Relaxed crystal structures

Sr2RhTaO6 (I4/m), relaxed in r2SCAN+rVV10:
{"group": "I4/m", "cell": {"a": 5.575, "c": 7.981}, "sites": [["Sr", "4d", 0, 0.5, 0.25], ["Rh", "2a", 0, 0, 0], ["Ta", "2b", 0, 0, 0.5], ["O", "4e", 0, 0, 0.2531], ["O", "8h", 0.2917, 0.2149, 0]]}

NaRhSi2O6 (C2/c), relaxed in r2SCAN+rVV10:
{"group": "C2/c", "cell": {"a": 9.635, "b": 8.747, "c": 5.294, "beta": 107.82}, "sites": [["Na", "4e", 0, 0.2985, 0.25], ["Rh", "4e", 0, 0.9103, 0.25], ["Si", "8f", 0.2957, 0.0909, 0.2386], ["O", "8f", 0.1166, 0.0834, 0.1438], ["O", "8f", 0.3597, 0.2576, 0.3208], ["O", "8f", 0.3542, 0.0154, 0.0076]]}

LuRh(BO3)2 (R-3), relaxed in r2SCAN+rVV10:
{"group": "R-3", "cell": {"a": 4.771, "c": 15.303}, "sites": [["Lu", "3a", 0, 0, 0], ["Rh", "3b", 0, 0, 0.5], ["B", "6c", 0, 0, 0.2411], ["O", "18f", 0.2801, -0.0152, 0.2447]]}

YRh(BO3)2 (R-3), relaxed in r2SCAN+rVV10:
{"group": "R-3", "cell": {"a": 4.797, "c": 15.567}, "sites": [["Y", "3a", 0, 0, 0], ["Rh", "3b", 0, 0, 0.5], ["B", "6c", 0, 0, 0.2394], ["O", "18f", 0.2757, -0.0204, 0.2434]]}

LiRhSi2O6 (C2/c), relaxed in r2SCAN+rVV10:
{"group": "C2/c", "cell": {"a": 9.545, "b": 8.676, "c": 5.319, "beta": 110.35}, "sites": [["Li", "4e", 0, 0.249, 0.25], ["Rh", "4e", 0, 0.9096, 0.25], ["Si", "8f", 0.3036, 0.0893, 0.2631], ["O", "8f", 0.1187, 0.0856, 0.1505], ["O", "8f", 0.3717, 0.2566, 0.355], ["O", "8f", 0.3584, 0.019, 0.0302]]}

AlRh(BO3)2 (R-3), relaxed in r2SCAN+rVV10:
{"group": "R-3", "cell": {"a": 4.56, "c": 13.997}, "sites": [["Al", "3a", 0, 0, 0], ["Rh", "3b", 0, 0, 0.5], ["B", "6c", 0, 0, 0.2525], ["O", "18f", 0.3099, 0.0178, 0.2532]]}
